Relaxed surfaces of Cu2CdGeSeS3 (Cm)

Miller indices refer to the conventional cell with roughly a = 7.9 Å, b = 7.9 Å, c = 6.6 Å, beta = 126.0°. A slab's termination, or an adsorbate's site, needn't be the most stable one. Unless it was free, the lattice is the bulk crystal's, which may come from another functional.

A (001) slab (3 Cd, 6 Cu, 3 Ge, 9 S and 3 Se atoms), relaxed in r2SCAN with the first 10 atoms held:
24
Lattice="5.5627 0 0 -0.0068 5.5627 0 0 0 30.3178" pbc="T T F"
Cu 1.429 1.514 12.503
Cu 4.044 4.131 12.503
S 2.884 0.167 13.663
S 5.392 2.678 13.663
Cd 1.315 4.243 15.039
Ge 4.154 1.407 15.068
S 5.399 0.163 16.48
Se 2.842 2.718 16.551
Cu 1.229 1.387 17.815
Cu 4.171 4.332 17.815
Cu 1.409 1.363 8.175
S 0.082 3.012 8.314
S 2.732 5.281 8.317
Cd 4.137 1.421 9.683
Ge 1.4 4.153 9.755
S 2.652 2.905 11.17
Se 0.093 5.467 11.246
S 0.066 2.979 18.973
S 2.57 5.507 18.978
Cd 4.122 1.449 20.403
Ge 1.352 4.209 20.373
S 2.713 3.103 21.784
Cu 1.363 1.492 22.019
Se 5.5 5.333 21.952

A (010) slab (3 Cd, 6 Cu, 3 Ge, 9 S and 3 Se atoms), relaxed in r2SCAN:
24
Lattice="6.5809 0 0 -1.9352 6.3545 0 0 0 25.9419" pbc="T T F"
S 2.283 0.792 7.054
Cu 0.326 0.544 7.802
Se 1.507 4.029 8.808
Ge 3.088 0.028 8.911
S 5.277 0.699 9.142
Cd -0.768 3.12 9.465
S 2.074 0.83 10.8
Cu 4.608 6.318 10.897
Cu 2.126 3.157 10.986
S 4.297 4.064 11.211
Se 5.603 0.883 12.971
Ge 5.467 3.255 12.971
S 1.095 3.779 12.971
Cd 1.189 6.336 12.971
S 4.297 4.064 14.731
Cu 2.126 3.157 14.956
Cu 4.608 6.318 15.045
S 2.074 0.83 15.142
Cd -0.768 3.12 16.477
S 5.277 0.699 16.8
Ge 3.088 0.028 17.031
Se 1.507 4.029 17.134
Cu 0.326 0.544 18.14
S 2.283 0.792 18.888

A (001) slab (3 Cd, 6 Cu, 3 Ge, 9 S and 3 Se atoms), relaxed in r2SCAN with the first 8 atoms held:
24
Lattice="5.5627 0 0 -0.0068 5.5627 0 0 0 28.9054" pbc="T T F"
S 5.399 0.163 12.503
Se 2.842 2.718 12.573
Cu 1.229 1.387 13.837
Cu 4.171 4.332 13.837
S 0.063 2.985 14.998
S 2.571 5.496 14.998
Cd 4.063 1.498 16.374
Ge 1.332 4.225 16.403
Se 0.587 4.97 7.392
S 2.183 3.375 7.503
Cu 1.42 1.45 8.432
Cu 4.107 4.14 8.432
S 2.945 0.19 9.687
S 5.37 2.617 9.687
Cd 1.317 4.241 11.002
Ge 4.152 1.409 11.108
S 2.582 2.977 17.813
Se 0.015 5.541 17.886
Cu 1.397 1.573 19.177
Cu 3.984 4.164 19.177
S 2.868 0.21 20.337
S 5.35 2.695 20.337
Cd 0.617 4.94 21.206
Ge 4.327 1.234 21.852

A (11-2) slab (4 Cd, 8 Cu, 4 Ge, 12 S and 4 Se atoms), relaxed in r2SCAN with the first 12 atoms held:
32
Lattice="5.5627 0 0 -2.7345 9.9227 0 0 0 26.0892" pbc="T T F"
Cd 1.426 2.565 10.85
S 2.912 4.589 11.273
Cu 1.519 6.337 11.745
S 2.685 8.309 11.869
Ge 4.15 0.186 12.392
Se -0.101 2.086 12.943
Cu 4.133 4.126 13.147
S 0.17 5.731 13.503
Cd -1.315 7.789 13.828
S 0.17 9.814 14.251
Cu 1.512 1.639 14.723
S 2.679 3.61 14.848
S 2.986 5.179 7.545
S -2.393 9.389 7.939
Cu 1.379 3.896 8.096
Cd 1.898 7.376 8.356
S -0.299 2.882 8.922
Cu 4.54 0.631 9.141
Ge 4.193 4.84 9.413
Se -0.132 6.813 9.947
Cu -1.635 8.856 9.996
S 2.85 0.455 10.552
Ge 1.39 5.385 15.378
Se 2.666 7.343 15.896
Cu 1.236 9.317 16.232
S 0.083 1.027 16.434
Cd 4.232 3.229 16.915
Cu -0.911 7.06 17.093
S 0.228 5.155 17.254
Ge 1.829 0.816 17.76
S 0.001 8.802 18.066
Se 2.642 2.577 18.909

A (221) slab (6 Cd, 12 Cu, 6 Ge, 18 S and 6 Se atoms), relaxed in r2SCAN with the first 16 atoms held:
48
Lattice="5.5627 0 0 0.0598 15.3311 0 0 0 24.306" pbc="T T F"
S 2.905 4.675 11.045
Cu 4.127 6.605 11.049
S 2.672 8.381 11.146
Ge 4.15 2.8 11.201
Cd 4.234 10.406 11.185
Se 2.707 12.553 11.152
Cu 4.32 14.389 11.163
S 2.911 0.91 11.333
Cu 1.312 0.945 12.977
S 0.15 14.346 12.973
S 5.42 2.72 13.074
Cd 1.419 4.746 13.112
Se 5.455 6.893 13.08
Cu 1.505 8.728 13.09
Ge 1.395 12.47 13.129
S 0.157 10.58 13.261
S 2.522 4.366 7.037
S 2.894 0.582 7.129
Se 2.661 8.528 7.242
S 2.928 12.233 7.26
Cu 3.559 2.576 7.724
Cd 3.874 6.227 7.779
Cu 3.937 10.39 7.929
Ge 3.869 14.078 7.872
Cu 1.507 12.264 9.037
Cu 1.672 4.733 9.087
S 0.205 10.381 9.149
Cd 1.428 0.895 9.23
Se 5.429 2.959 9.208
Ge 1.418 8.466 9.239
S 5.579 14.043 9.257
S 0.217 6.559 9.412
S 2.957 8.721 14.898
Se 2.729 1.255 14.972
S 2.644 12.314 14.998
Cu 4.427 3.089 15.133
Ge 4.143 6.807 15.075
Cd 4.206 14.274 15.076
S 2.946 4.879 15.171
Cu 4.336 10.617 15.152
Cu 1.055 4.922 16.328
Ge 0.93 1.231 16.435
Cu 0.95 12.713 16.445
Cd 0.982 9.008 16.475
S 5.418 6.74 16.883
S 0.04 3.095 17.07
S 0.157 14.663 17.127
Se 5.25 10.986 17.336
